Relaxed crystal structures

LaEuN2 (R-3m), relaxed in r2SCAN:
{"group": "R-3m", "cell": {"a": 3.659, "c": 17.992}, "sites": [["La", "3a", 0, 0, 0], ["Eu", "3b", 0, 0, 0.5], ["N", "6c", 0, 0, 0.248]]}

RaCeN2 (R-3m), relaxed in r2SCAN:
{"group": "R-3m", "cell": {"a": 3.725, "c": 19.501}, "sites": [["Ra", "3a", 0, 0, 0], ["Ce", "3b", 0, 0, 0.5], ["N", "6c", 0, 0, 0.2284]]}

RaUN2 (R-3m), relaxed in r2SCAN:
{"group": "R-3m", "cell": {"a": 3.625, "c": 19.705}, "sites": [["Ra", "3a", 0, 0, 0], ["U", "3b", 0, 0, 0.5], ["N", "6c", 0, 0, 0.2201]]}

RaThN2 (R-3m), relaxed in r2SCAN:
{"group": "R-3m", "cell": {"a": 3.804, "c": 19.837}, "sites": [["Ra", "3a", 0, 0, 0], ["Th", "3b", 0, 0, 0.5], ["N", "6c", 0, 0, 0.2294]]}

RaNpN2 (R-3m), relaxed in r2SCAN:
{"group": "R-3m", "cell": {"a": 3.639, "c": 19.506}, "sites": [["Ra", "3a", 0, 0, 0], ["Np", "3b", 0, 0, 0.5], ["N", "6c", 0, 0, 0.2231]]}

BaPuN2 (R-3m), relaxed in r2SCAN:
{"group": "R-3m", "cell": {"a": 3.627, "c": 18.861}, "sites": [["Ba", "3a", 0, 0, 0], ["Pu", "3b", 0, 0, 0.5], ["N", "6c", 0, 0, 0.2275]]}

RaPaN2 (R-3m), relaxed in r2SCAN:
{"group": "R-3m", "cell": {"a": 3.657, "c": 19.839}, "sites": [["Ra", "3a", 0, 0, 0], ["Pa", "3b", 0, 0, 0.5], ["N", "6c", 0, 0, 0.2194]]}

RaCeN2 (P4/nmm), relaxed in r2SCAN:
{"group": "P4/nmm", "origin": 2, "cell": {"a": 4.411, "c": 8.899}, "sites": [["Ra", "2c", 0.25, 0.25, 0.8516], ["Ce", "2c", 0.25, 0.25, 0.3977], ["N", "2b", 0.75, 0.25, 0.5], ["N", "2c", 0.25, 0.25, 0.1583]]}

BaCeN2 (P4/nmm), relaxed in BEEF-vdW:
{"group": "P4/nmm", "origin": 2, "cell": {"a": 4.377, "c": 8.959}, "sites": [["Ba", "2c", 0.25, 0.25, 0.86], ["Ce", "2c", 0.25, 0.25, 0.3935], ["N", "2b", 0.75, 0.25, 0.5], ["N", "2c", 0.25, 0.25, 0.1516]]}

BaCeN2 (P4/nmm), relaxed in r2SCAN:
{"group": "P4/nmm", "origin": 2, "cell": {"a": 4.337, "c": 8.884}, "sites": [["Ba", "2c", 0.25, 0.25, 0.8597], ["Ce", "2c", 0.25, 0.25, 0.3938], ["N", "2b", 0.75, 0.25, 0.5], ["N", "2c", 0.25, 0.25, 0.152]]}
